Relaxed structures from a DFT study of a free-standing (210) film of 26 cation layers cut from rock salt (Fm-3m) MgO; bare

They can include metastable forms, forms that only their symmetry keeps from distorting, and reference structures, such as a clean host or a free molecule. Many lattices were held, and may come from another functional. Learned potentials proposed many of the starting structures, and made any amorphous part.

A film (26 Mg and 26 O atoms), relaxed in r2SCAN+rVV10:
52
Lattice="4.1869 0 0 2.0934 4.6811 0 0 0 37.4" pbc="T T F"
O 4.183 1.71 6.978
Mg 2.089 1.671 7.064
Mg 4.183 0.023 8.02
O 4.183 4.66 8.005
O 2.089 2.807 8.779
Mg 4.183 2.803 8.751
Mg 2.089 0.92 9.835
O 4.183 0.939 9.835
Mg 2.089 3.736 10.743
O 4.183 3.731 10.74
O 2.089 1.874 11.672
Mg 4.183 1.876 11.673
Mg 4.182 4.675 12.615
O 6.276 4.677 12.616
Mg 2.089 2.806 13.552
O 4.182 2.805 13.552
O 2.089 0.934 14.485
Mg 4.182 0.934 14.486
O 2.089 3.742 15.424
Mg 4.182 3.742 15.423
Mg 2.089 1.87 16.359
O 4.182 1.87 16.359
O 4.182 4.679 17.295
Mg 6.276 4.679 17.296
O 2.089 2.807 18.232
Mg 4.182 2.807 18.232
Mg 2.089 0.935 19.168
O 4.182 0.935 19.168
Mg 2.089 3.743 20.104
O 4.182 3.743 20.104
O 2.089 1.871 21.04
Mg 4.182 1.871 21.041
Mg 4.182 4.68 21.976
O 6.276 4.68 21.976
Mg 2.089 2.807 22.914
O 4.183 2.807 22.914
O 2.089 0.936 23.848
Mg 4.183 0.935 23.848
O 2.089 3.744 24.783
Mg 4.183 3.747 24.785
Mg 2.089 1.864 25.727
O 4.183 1.867 25.728
O 2.09 0.01 26.66
Mg 4.183 0.005 26.657
O 2.089 2.802 27.565
Mg 4.183 2.821 27.566
Mg 2.089 0.938 28.649
O 4.183 0.934 28.621
Mg 2.09 3.717 29.38
O 4.183 3.761 29.395
Mg 4.183 2.07 30.336
O 2.089 2.03 30.422
